Relaxed surfaces of MnTi2Cu2Zn2 (I4/mmm)

Miller indices refer to the conventional cell with roughly a = 3.0 Å, c = 21.2 Å. A slab's termination, or an adsorbate's site, needn't be the most stable one. Unless it was free, the lattice is the bulk crystal's, which may come from another functional.

A (001) slab (4 Cu, 2 Mn, 4 Ti and 4 Zn atoms), relaxed in r2SCAN:
14
Lattice="3.0023 0 0 0 3.0023 0 0 0 33.8124" pbc="T T F"
Zn 1.501 1.501 7.365
Cu 0 0 8.647
Ti 1.501 1.501 10.31
Mn 0 0 11.711
Ti 1.501 1.501 13.114
Cu 0 0 14.727
Zn 1.501 1.501 16.086
Zn 0 0 17.726
Cu 1.501 1.501 19.085
Ti 0 0 20.699
Mn 1.501 1.501 22.102
Ti 0 0 23.503
Cu 1.501 1.501 25.165
Zn 0 0 26.448
